Relaxed structures from a DFT study of these cases:
- an O vacancy with 2 Al in place of 2 Hf beside it near the interface of amorphous HfO2 on amorphous In3GaZn2O8
- an O vacancy near the interface of amorphous HfO2 on amorphous In3GaZn2O8

They can include metastable forms and reference structures, such as a clean host or a free molecule. Learned potentials proposed many of the starting structures, and made any amorphous part.

A periodic cell (Al2Ga10Hf38In30O159Zn20), relaxed in r2SCAN:
259
Lattice="11 0 0 0 11 0 0 0 26.6804" pbc="T T T"
O 4.406 5.744 0.318
In 1.748 9.237 0.255
O 5.064 0.032 0.524
Ga 0.867 4.058 0.748
O 3.511 8.271 0.717
O 10.537 5.375 0.924
In 9.675 1.813 0.955
Zn 5.056 1.885 1.109
O 0.451 7.76 1.12
O 7.042 5.31 1.42
Zn 6.929 7.407 1.42
O 7.444 9.657 1.459
O 8.882 7.335 1.569
In 9.626 9.389 1.797
In 1.921 0.939 1.949
O 0.613 2.59 1.93
O 0.717 10.2 1.906
O 1.976 5.041 1.976
In 4.857 9.527 1.958
In 3.678 6.512 2.08
Zn 7.23 0.441 2.212
Zn 5.931 4.135 2.42
In 8.903 5.26 2.361
Ga 0.759 6.436 2.409
O 9.247 0.406 2.49
O 3.582 2.156 2.468
O 6.474 2.304 2.474
O 5.397 7.62 2.743
O 9.182 3.207 2.817
O 3.119 10.415 2.985
Zn 3.031 3.809 3.315
O 2.146 7.322 3.305
O 4.625 5.029 3.477
O 5.774 10.753 3.505
O 10.517 5.935 3.667
In 1.524 9.225 3.715
Zn 4.205 0.848 3.922
O 10.254 9.089 3.907
Zn 7.744 2.442 3.971
In 0.004 3.417 4.044
O 7.889 5.615 4.291
O 0.649 1.327 4.353
In 9.922 0.131 4.549
In 5.789 6.581 4.637
In 9.226 7.375 4.681
O 1.877 4.031 4.817
O 7.265 8.114 4.838
O 7.991 0.732 4.956
In 6.588 9.961 5.273
O 3.544 1.438 5.585
O 7.018 3.111 5.69
O 9.809 3.802 5.702
O 3.917 6.978 5.783
O 1.767 9.231 5.779
Ga 8.064 4.653 5.934
In 1.526 1.117 6.275
In 2.624 5.351 6.254
O 4.703 9.787 6.343
O 6.292 5.524 6.406
Zn 5.322 3.519 6.609
O 9.828 7.791 6.608
Ga 3.315 8.546 6.584
O 10.61 10.985 6.562
In 7.573 1.389 7.014
Zn 0.225 9.096 7.02
Ga 4.27 0.471 7.057
O 7.416 10.322 7.13
O 5.539 1.716 7.498
O 3.958 4.405 7.535
O 1.031 5.567 7.504
In 10.628 4.008 7.699
O 8.654 5.166 7.675
O 2.65 0.227 7.838
O 0.804 2.247 7.937
Zn 5.859 6.458 7.961
Ga 8.967 6.991 8.007
O 9.055 2.339 8.063
O 2.825 8.091 8.316
In 10.269 0.519 8.61
O 7.341 7.626 8.651
O 0.485 9.701 8.891
Zn 1.372 6.746 9.043
In 6.934 9.785 9.066
O 10.272 7.008 9.306
O 7.264 0.897 9.527
Zn 1.863 2.002 9.527
In 8.146 3.58 9.533
In 2.605 9.873 9.511
O 4.835 10.522 9.516
Zn 5.463 1.562 9.624
In 4.213 4.415 9.666
O 5.157 6.402 9.73
O 9.047 9.965 9.721
O 10.162 4.275 9.842
O 3.733 2.417 9.866
O 6.141 3.551 10.041
O 2.547 5.617 10.279
Ga 10.447 8.77 10.302
O 10.386 1.213 10.549
O 2.162 0.465 10.794
O 1.141 7.873 10.814
O 7.953 5.322 10.948
Ga 9.757 5.948 10.886
In 6.927 7.105 10.893
In 3.646 7.2 11.084
O 6.49 9.11 11.078
In 8.459 0.542 11.197
O 1.494 2.985 11.341
O 9.053 7.69 11.376
O 3.438 9.171 11.464
Ga 5.023 10.185 11.474
O 8.353 2.659 11.589
In 10.422 3.076 11.697
Zn 0.661 0.4 11.972
In 3.413 1.937 11.961
Zn 6.874 3.812 11.971
O 5.351 0.957 12.146
O 3.915 4.087 12.166
In 1.866 4.84 12.195
O 10.738 9.688 12.182
O 10.7 5.226 12.335
O 5.321 6.767 12.454
In 1.184 8.253 12.885
O 7.957 10.693 12.996
O 10.692 1.582 13.22
O 2.632 6.638 13.171
In 9.072 8.765 13.178
Ga 4.786 5.199 13.324
O 2.443 1.079 13.617
O 5.02 9.896 13.562
O 6.329 4.239 13.714
O 10.597 7.385 13.948
Zn 5.702 8.102 13.879
O 1.049 4.129 14.114
O 7.551 7.844 14.129
Hf 6.299 0.358 14.178
Zn 3.23 10.433 14.324
Al 10.946 5.642 14.406
Zn 9.68 0.814 14.719
O 2.129 8.806 14.73
Hf 1.03 2.224 14.759
O 5.231 1.913 15.046
O 4.17 5.271 15.059
O 9.453 5.164 15.236
O 0.393 0.054 15.435
O 8.004 0.403 15.407
Zn 8.096 6.533 15.358
Hf 3.047 6.994 15.369
O 4.824 7.972 15.626
O 10.263 2.527 15.715
Hf 5.846 3.877 15.727
O 1.189 6.164 15.777
O 5.732 10.669 16.074
O 2.442 2.398 16.206
O 7.576 2.908 16.327
O 3.031 10.736 16.301
Al 9.208 3.801 16.384
O 6.708 5.544 16.371
Hf 1.258 9.815 16.631
Hf 4.339 1.17 16.795
O 7.73 7.878 16.994
Hf 5.879 8.868 17.12
Hf 7.859 0.994 17.309
O 4.671 3.363 17.298
O 2.616 7.696 17.351
O 10.827 8.208 17.359
O 0.33 4.267 17.559
O 9.553 10.693 17.648
Hf 0.894 6.468 17.783
Hf 2.112 3.338 17.912
O 8.814 4.717 17.906
O 5.991 1.26 18.234
O 9.24 2.072 18.326
Hf 7.186 5.974 18.283
Hf 9.075 8.794 18.291
O 5.405 7.37 18.421
O 7.274 10.023 18.432
O 4.564 9.858 18.48
O 1.298 10.674 18.488
O 3.402 1.828 18.647
O 2.361 5.181 18.797
O 0.899 2.176 19.073
Hf 10.503 0.573 19.252
Hf 10.148 3.722 19.292
O 6.093 4.737 19.264
Hf 3.716 8.115 19.347
Hf 5.29 2.962 19.4
O 10.767 5.891 19.509
O 8.418 7.183 19.46
O 1.564 7.684 19.719
O 10.066 9.461 19.981
Hf 5.967 10.68 19.973
Hf 2.545 0.644 20.071
O 6.874 2.366 20.462
O 8.719 4.516 20.549
O 4.574 1.004 20.693
O 9.87 1.99 20.723
Hf 1.61 5.758 20.689
O 3.709 6.601 20.715
O 2.774 9.69 20.712
O 5.156 9.035 20.889
O 0.679 0.187 21.006
O 0.531 4.008 21.015
O 4.358 3.677 21.113
Hf 9.37 6.32 21.088
Hf 0.756 9.063 21.164
O 7.414 10.61 21.319
O 2.359 1.925 21.684
Hf 7.616 3.428 21.904
O 0.175 6.968 21.886
Hf 0.37 2.163 22.061
O 8.109 7.58 22.07
Hf 4.488 5.458 22.217
O 6.5 5.146 22.349
Hf 4.217 2.122 22.619
O 2.334 5.604 22.569
Hf 3.971 9.112 22.559
Hf 8.271 9.496 22.628
O 2.025 8.55 22.806
O 10.285 9.389 22.779
O 8.943 5.302 23
O 4.252 0.012 23.095
O 6.271 2.331 23.196
O 8.965 2.583 23.27
O 4.886 7.351 23.27
O 4.113 4.016 23.623
O 0.647 0.666 23.713
O 0.487 3.252 23.811
Hf 7.331 6.545 23.758
Hf 1.407 6.862 23.82
O 7.344 8.612 24.241
O 8.656 10.89 24.236
O 3.254 1.81 24.539
Hf 9.764 4.207 24.535
Hf 7.578 1.693 24.645
Hf 10.557 10.24 24.669
O 3.799 9.183 24.838
O 6.177 0.178 24.926
O 0 5.892 24.911
O 5.825 5.775 24.978
O 2.863 6.295 25.055
Hf 4.169 0.104 25.248
Hf 1.215 1.887 25.249
O 0.63 8.49 25.23
O 8.492 6.203 25.433
O 8.079 3.493 25.47
Hf 3.894 4.311 25.586
Hf 4.557 7.372 25.558
Hf 7.346 9.871 26.045
O 10.887 0.555 26.189
O 10.639 3.112 26.198
O 9.341 9.128 26.213
O 2.214 3.491 26.288
Zn 6.799 4.664 26.299
O 5.314 3.156 26.38
Hf 10.08 7.094 26.35
O 2.42 0.293 26.506
O 6.094 8.288 26.535
O 7.985 0.946 26.629

A periodic cell (Al2Ga10Hf38In30O159Zn20, charge +2), relaxed in r2SCAN:
259
Lattice="11 0 0 0 11 0 0 0 26.6804" pbc="T T T"
O 4.369 5.727 0.312
In 1.736 9.235 0.282
O 5.08 10.988 0.496
Ga 0.83 4.068 0.747
O 3.5 8.25 0.706
O 10.495 5.37 0.891
In 9.618 1.818 0.952
Zn 5.071 1.849 1.09
O 0.419 7.753 1.107
O 7.014 5.278 1.409
Zn 6.9 7.367 1.423
O 8.851 7.327 1.526
O 7.426 9.664 1.47
In 9.615 9.372 1.794
O 0.574 2.593 1.905
O 0.702 10.188 1.91
In 1.872 0.942 2.005
O 1.941 5.043 1.975
In 4.863 9.502 1.964
In 3.667 6.493 2.097
Zn 7.228 0.39 2.346
In 8.885 5.265 2.344
O 3.569 2.147 2.424
Ga 0.745 6.449 2.414
O 9.241 0.393 2.477
O 6.439 2.26 2.492
Zn 5.928 4.107 2.454
O 9.149 3.199 2.768
O 5.393 7.6 2.753
O 3.124 10.399 2.938
Zn 3.028 3.791 3.303
O 2.131 7.337 3.288
O 4.603 5.016 3.463
O 5.77 10.693 3.56
O 10.502 5.934 3.661
In 1.541 9.237 3.732
Zn 4.23 0.849 3.845
O 10.259 9.076 3.895
Zn 7.747 2.457 3.96
In 10.984 3.384 3.994
O 7.885 5.632 4.242
O 0.684 1.279 4.27
In 9.945 0.117 4.521
In 5.759 6.582 4.671
In 9.237 7.375 4.706
O 1.847 3.953 4.792
O 7.998 0.691 4.918
O 7.274 8.096 4.896
In 6.623 9.938 5.349
O 3.485 1.353 5.497
O 7.035 3.116 5.664
O 9.783 3.678 5.657
O 3.832 6.93 5.7
O 1.843 9.303 5.789
Ga 8.075 4.67 5.867
In 1.523 1.19 6.245
In 2.588 5.285 6.217
O 6.306 5.521 6.382
O 4.739 9.73 6.383
O 10.649 0.063 6.537
O 9.889 7.952 6.588
Ga 3.351 8.48 6.566
Ga 4.252 0.444 6.918
In 7.627 1.453 6.911
Zn 5.483 3.617 6.879
Zn 0.308 9.194 7.002
O 7.473 10.389 7.214
O 5.57 1.6 7.432
O 3.796 4.246 7.506
O 8.798 5.336 7.472
O 1.001 5.559 7.488
In 10.563 4.011 7.678
O 2.724 0.357 7.922
O 0.827 2.285 7.949
Ga 9.125 7.077 7.976
O 9.052 2.334 8.084
Zn 6.363 6.09 8.191
O 2.834 8.123 8.314
In 10.293 0.596 8.588
O 6.308 4.097 8.82
O 7.513 7.607 8.775
O 0.486 9.786 8.893
Zn 1.439 6.747 8.99
In 7.012 9.752 9.108
Zn 2.138 1.98 9.349
O 10.384 7.033 9.333
Zn 5.415 1.384 9.432
In 4.279 4.521 9.546
In 2.626 9.86 9.531
O 4.959 10.45 9.624
In 8.005 3.333 9.716
O 7.277 1.191 9.785
O 10.006 4.266 9.831
O 5.249 6.481 9.827
O 9.047 10.041 9.77
O 3.973 2.504 9.921
O 2.617 5.672 10.278
Ga 10.493 8.81 10.284
O 10.377 1.232 10.55
O 2.283 0.52 10.759
Ga 9.761 5.927 10.847
O 1.303 8.026 10.75
In 6.983 7.16 11
O 7.927 5.301 11.127
In 3.716 7.266 11.072
O 6.679 9.22 11.222
In 8.519 0.508 11.328
O 1.636 3.033 11.267
O 9.127 7.679 11.377
In 10.572 3.08 11.587
O 3.524 9.225 11.583
Ga 5.131 10.205 11.582
O 8.45 2.691 11.809
Zn 0.73 0.411 11.853
In 3.524 1.992 11.949
O 10.765 9.718 12.129
O 4.038 4.123 12.194
In 1.976 4.867 12.176
O 5.444 1 12.288
O 10.755 5.235 12.302
O 5.362 6.853 12.532
Zn 7.71 4.158 12.678
In 1.293 8.343 12.817
O 10.821 1.586 13.143
O 2.643 6.666 13.199
In 9.172 8.722 13.201
Ga 4.925 5.235 13.298
O 8.174 10.766 13.264
O 2.6 1.106 13.616
O 5.168 9.945 13.645
O 10.738 7.429 13.908
O 6.465 4.425 13.97
Zn 5.813 8.152 13.969
O 1.131 4.155 14.085
O 7.648 7.724 14.081
Hf 6.345 0.543 14.205
Al 0.045 5.693 14.332
Zn 3.339 10.434 14.296
Zn 9.677 0.817 14.622
Hf 1.121 2.214 14.643
O 2.18 8.849 14.707
O 4.177 5.293 15.037
O 5.306 2.092 15.199
O 9.562 5.247 15.244
Hf 3.035 7.045 15.337
O 0.372 0.013 15.368
O 7.946 1.099 15.441
Zn 8.081 6.517 15.459
O 10.375 2.507 15.61
O 4.812 8.015 15.659
O 1.232 6.155 15.809
Hf 5.646 4.089 15.87
O 5.841 10.764 16.085
O 2.444 2.39 16.195
O 3.081 10.752 16.272
Al 9.69 3.888 16.388
O 6.583 5.712 16.472
Hf 1.289 9.834 16.583
Hf 4.31 1.228 16.826
O 7.78 3.383 16.769
O 7.63 8.008 16.977
Hf 5.793 9.008 17.13
O 2.565 7.798 17.344
O 10.768 8.226 17.325
Hf 7.852 1.005 17.406
O 4.489 3.518 17.405
O 0.121 4.213 17.515
O 9.49 10.685 17.593
O 8.445 4.396 17.7
Hf 0.871 6.551 17.789
Hf 2.073 3.323 17.888
O 5.957 1.377 18.211
Hf 9.031 8.807 18.265
O 9.265 2.021 18.383
Hf 6.883 6.174 18.386
O 1.27 10.693 18.442
O 5.33 7.47 18.471
O 4.507 9.951 18.492
O 7.231 10.103 18.489
O 3.353 1.841 18.643
O 2.225 5.164 18.751
O 0.89 2.18 19.087
Hf 10.496 0.52 19.245
O 5.993 4.795 19.336
Hf 10.156 3.629 19.426
O 8.374 7.144 19.394
Hf 3.598 8.2 19.394
Hf 5.215 2.99 19.468
O 10.68 5.839 19.45
O 1.48 7.686 19.69
O 10.014 9.473 19.951
Hf 5.924 10.715 20.042
Hf 2.507 0.664 20.09
O 6.825 2.396 20.469
O 8.648 4.484 20.471
O 4.523 1.048 20.697
O 9.87 1.953 20.742
Hf 1.542 5.757 20.688
O 3.627 6.611 20.665
O 2.709 9.692 20.703
O 5.091 9.068 20.895
O 0.644 0.16 21.001
O 0.474 3.997 21.04
O 4.255 3.695 21.127
Hf 9.309 6.287 21.081
Hf 0.685 9.057 21.199
O 7.359 10.633 21.375
O 2.302 1.917 21.702
O 0.112 6.953 21.836
Hf 7.568 3.453 21.942
O 8.075 7.571 22.035
Hf 0.327 2.109 22.14
Hf 4.423 5.489 22.223
O 6.437 5.159 22.334
O 2.277 5.614 22.55
Hf 3.92 9.12 22.602
Hf 4.165 2.149 22.659
Hf 8.23 9.485 22.651
O 1.977 8.541 22.792
O 10.251 9.372 22.777
O 8.888 5.249 22.936
O 4.186 0.031 23.092
O 6.227 2.349 23.181
O 4.832 7.349 23.244
O 8.944 2.569 23.253
O 4.073 4.046 23.624
O 0.617 0.655 23.727
O 0.467 3.245 23.825
Hf 7.29 6.54 23.757
Hf 1.381 6.858 23.852
O 7.296 8.594 24.231
O 8.633 10.879 24.223
Hf 9.729 4.202 24.543
Hf 7.547 1.675 24.636
O 3.23 1.834 24.555
Hf 10.518 10.224 24.701
O 3.783 9.179 24.826
O 6.143 0.17 24.89
O 10.967 5.881 24.889
O 5.801 5.786 24.978
O 2.835 6.293 25.046
O 0.607 8.482 25.233
Hf 4.137 0.106 25.257
Hf 1.183 1.874 25.288
O 8.027 3.493 25.431
O 8.485 6.175 25.376
Hf 3.857 4.293 25.601
Hf 4.532 7.366 25.587
Hf 7.296 9.889 26.074
O 10.854 0.536 26.201
O 10.588 3.097 26.185
O 9.296 9.122 26.197
O 2.166 3.495 26.285
Zn 6.749 4.634 26.299
Hf 10.046 7.091 26.346
O 5.285 3.128 26.356
O 2.396 0.291 26.499
O 6.077 8.273 26.545
O 7.957 0.947 26.589

A periodic cell (Al2Ga10Hf38In30O159Zn20, charge +2), relaxed in r2SCAN:
259
Lattice="11 0 0 0 11 0 0 0 26.6804" pbc="T T T"
O 4.394 5.737 0.324
In 1.743 9.242 0.271
O 5.083 0.018 0.52
Ga 0.857 4.076 0.75
O 3.501 8.258 0.714
O 10.524 5.387 0.918
In 9.652 1.824 0.953
Zn 5.051 1.885 1.085
O 0.417 7.78 1.129
O 7.03 5.308 1.42
Zn 6.923 7.396 1.44
O 7.442 9.638 1.475
O 8.866 7.335 1.57
In 9.642 9.382 1.792
O 0.597 2.604 1.924
O 0.715 10.21 1.912
In 1.9 0.949 1.972
O 1.958 5.054 1.984
In 4.858 9.507 1.953
In 3.673 6.506 2.095
Zn 7.216 0.432 2.188
O 3.577 2.161 2.432
Zn 5.933 4.127 2.431
In 8.899 5.258 2.351
Ga 0.746 6.452 2.417
O 9.226 0.397 2.478
O 6.442 2.279 2.493
O 9.153 3.194 2.785
O 5.4 7.614 2.761
O 3.136 10.41 2.944
Zn 3.032 3.805 3.3
O 2.133 7.343 3.295
O 4.615 5.02 3.465
O 5.801 10.724 3.51
O 10.507 5.933 3.673
In 1.544 9.248 3.72
Zn 4.245 0.855 3.842
O 10.263 9.084 3.897
Zn 7.738 2.417 3.963
In -0.001 3.37 3.993
O 0.676 1.276 4.289
O 7.886 5.62 4.256
In 9.941 0.115 4.529
In 5.763 6.572 4.663
In 9.239 7.379 4.69
O 1.856 3.957 4.795
O 8.002 0.691 4.949
O 7.272 8.08 4.919
In 6.621 9.942 5.301
O 3.494 1.35 5.496
O 7.058 3.094 5.698
O 9.804 3.669 5.663
O 3.842 6.921 5.694
O 1.84 9.311 5.779
Ga 8.105 4.646 5.859
In 1.53 1.156 6.246
In 2.604 5.284 6.21
O 4.731 9.725 6.336
O 6.282 5.479 6.384
Ga 3.345 8.476 6.545
O 10.649 0.039 6.552
O 9.901 7.926 6.578
Ga 4.258 0.429 6.912
Zn 5.504 3.6 6.867
In 7.637 1.412 6.958
Zn 0.313 9.17 7.007
O 7.431 10.354 7.198
O 5.562 1.608 7.428
O 3.823 4.232 7.493
O 8.791 5.314 7.466
O 1.033 5.528 7.508
In 10.578 3.984 7.682
O 2.731 0.328 7.916
O 0.85 2.264 7.955
Ga 9.118 7.058 7.96
O 9.085 2.304 8.09
Zn 6.347 6.068 8.196
O 2.805 8.092 8.278
In 10.335 0.575 8.608
O 6.299 4.077 8.807
O 7.505 7.571 8.76
O 0.502 9.75 8.904
Zn 1.435 6.721 9.023
In 7.011 9.706 9.095
O 10.38 7.011 9.308
Zn 5.407 1.36 9.447
Zn 2.134 1.94 9.373
In 2.641 9.817 9.515
In 4.271 4.49 9.559
O 4.965 10.429 9.578
O 7.28 1.182 9.724
In 8.008 3.34 9.693
O 9.052 10.025 9.748
O 10.013 4.241 9.795
O 5.235 6.44 9.832
O 3.966 2.478 9.932
O 2.599 5.62 10.288
Ga 10.497 8.794 10.298
O 10.432 1.179 10.589
O 2.288 0.48 10.747
Ga 9.775 5.913 10.822
O 1.251 7.939 10.772
In 6.971 7.119 11.018
O 7.946 5.284 11.101
In 3.714 7.181 11.144
O 6.643 9.168 11.184
In 8.514 0.512 11.282
O 1.623 2.971 11.294
O 9.134 7.672 11.358
O 3.507 9.168 11.492
In 10.556 3.064 11.575
Ga 5.099 10.157 11.554
O 8.441 2.681 11.76
Zn 0.806 0.42 11.965
In 3.525 1.964 11.982
O 5.402 0.928 12.249
O 4 4.083 12.219
In 1.941 4.818 12.217
O 10.751 5.181 12.243
O 10.816 9.695 12.164
O 5.369 6.776 12.543
Zn 7.737 4.157 12.672
In 1.252 8.245 12.866
O 8.144 10.71 13.148
O 10.73 1.563 13.174
O 2.657 6.625 13.185
In 9.164 8.703 13.191
Ga 4.89 5.171 13.364
O 2.418 1.006 13.537
O 5.085 9.868 13.609
O 6.444 4.336 13.924
O 10.678 7.336 13.921
Zn 5.784 8.089 13.977
O 1.058 4.104 14.107
O 7.632 7.72 14.067
Hf 6.287 0.411 14.23
Zn 3.268 10.388 14.321
Al 0.005 5.623 14.458
Zn 9.617 0.772 14.583
Hf 1.031 2.175 14.736
O 2.147 8.789 14.733
O 5.246 1.962 15.106
O 4.194 5.266 15.079
O 9.479 5.145 15.239
O 0.348 0.035 15.387
O 7.967 0.579 15.443
Hf 3.071 6.984 15.39
Zn 8.111 6.52 15.453
O 10.229 2.477 15.622
O 4.832 7.975 15.671
O 1.214 6.134 15.824
Hf 5.849 3.927 15.88
O 5.713 10.683 16.081
O 2.419 2.364 16.184
O 3.017 10.745 16.271
O 7.622 3.005 16.447
Al 9.377 3.82 16.491
O 6.668 5.624 16.461
Hf 1.242 9.839 16.619
Hf 4.312 1.174 16.825
O 7.722 7.937 16.99
Hf 5.862 8.906 17.163
O 10.809 8.251 17.345
Hf 7.858 1.058 17.368
O 4.585 3.396 17.355
O 2.606 7.723 17.363
O 0.166 4.13 17.462
O 9.522 10.738 17.661
Hf 0.884 6.548 17.805
Hf 2.053 3.316 17.887
O 8.79 4.78 17.942
O 5.966 1.294 18.241
O 9.27 2.123 18.329
Hf 9.053 8.839 18.304
Hf 7.136 6.036 18.365
O 5.409 7.416 18.477
O 4.536 9.901 18.487
O 7.253 10.056 18.464
O 1.273 10.714 18.465
O 3.354 1.823 18.641
O 2.245 5.143 18.761
O 0.893 2.201 19.123
Hf 10.496 0.59 19.269
O 6.066 4.742 19.281
Hf 5.24 2.97 19.437
Hf 10.134 3.735 19.37
Hf 3.688 8.156 19.386
O 10.748 5.882 19.493
O 8.418 7.23 19.483
O 1.537 7.693 19.709
O 10.06 9.495 19.977
Hf 5.943 10.703 20.006
Hf 2.52 0.667 20.097
O 6.851 2.381 20.467
O 8.673 4.542 20.556
O 4.545 1.035 20.699
O 9.846 2.005 20.74
Hf 1.583 5.763 20.697
O 3.672 6.578 20.676
O 2.739 9.702 20.715
O 5.117 9.056 20.9
O 0.658 0.198 21.02
O 4.315 3.694 21.125
O 0.486 4.031 21.056
Hf 9.35 6.336 21.117
Hf 0.726 9.078 21.188
O 7.385 10.626 21.347
O 2.33 1.943 21.707
Hf 7.589 3.441 21.927
O 0.159 6.983 21.874
Hf 0.343 2.162 22.099
O 8.092 7.592 22.085
Hf 4.46 5.482 22.228
O 6.472 5.158 22.356
Hf 4.188 2.148 22.645
O 2.312 5.625 22.571
Hf 3.943 9.132 22.593
Hf 8.243 9.511 22.655
O 2.002 8.565 22.816
O 10.26 9.4 22.787
O 8.92 5.304 23.003
O 4.22 0.036 23.103
O 6.25 2.349 23.205
O 8.944 2.592 23.282
O 4.851 7.359 23.262
O 4.091 4.039 23.628
O 0.628 0.676 23.727
O 0.475 3.26 23.828
Hf 7.312 6.549 23.768
Hf 1.396 6.874 23.842
O 7.307 8.616 24.254
O 8.637 10.899 24.256
O 3.244 1.834 24.557
Hf 9.749 4.211 24.55
Hf 7.55 1.702 24.66
Hf 10.54 10.246 24.689
O 3.797 9.191 24.842
O 6.16 0.181 24.916
O 10.981 5.901 24.907
O 5.808 5.788 24.983
O 2.848 6.303 25.065
O 0.618 8.498 25.241
Hf 4.153 0.116 25.258
Hf 1.202 1.893 25.271
O 8.475 6.2 25.435
O 8.071 3.489 25.494
Hf 3.882 4.308 25.598
Hf 4.54 7.374 25.576
Hf 7.319 9.874 26.048
O 10.868 0.56 26.205
O 10.625 3.119 26.204
O 9.317 9.131 26.211
O 2.201 3.498 26.299
Zn 6.786 4.672 26.3
Hf 10.063 7.1 26.348
O 5.319 3.146 26.356
O 2.41 0.298 26.51
O 6.08 8.289 26.563
O 7.947 0.938 26.656
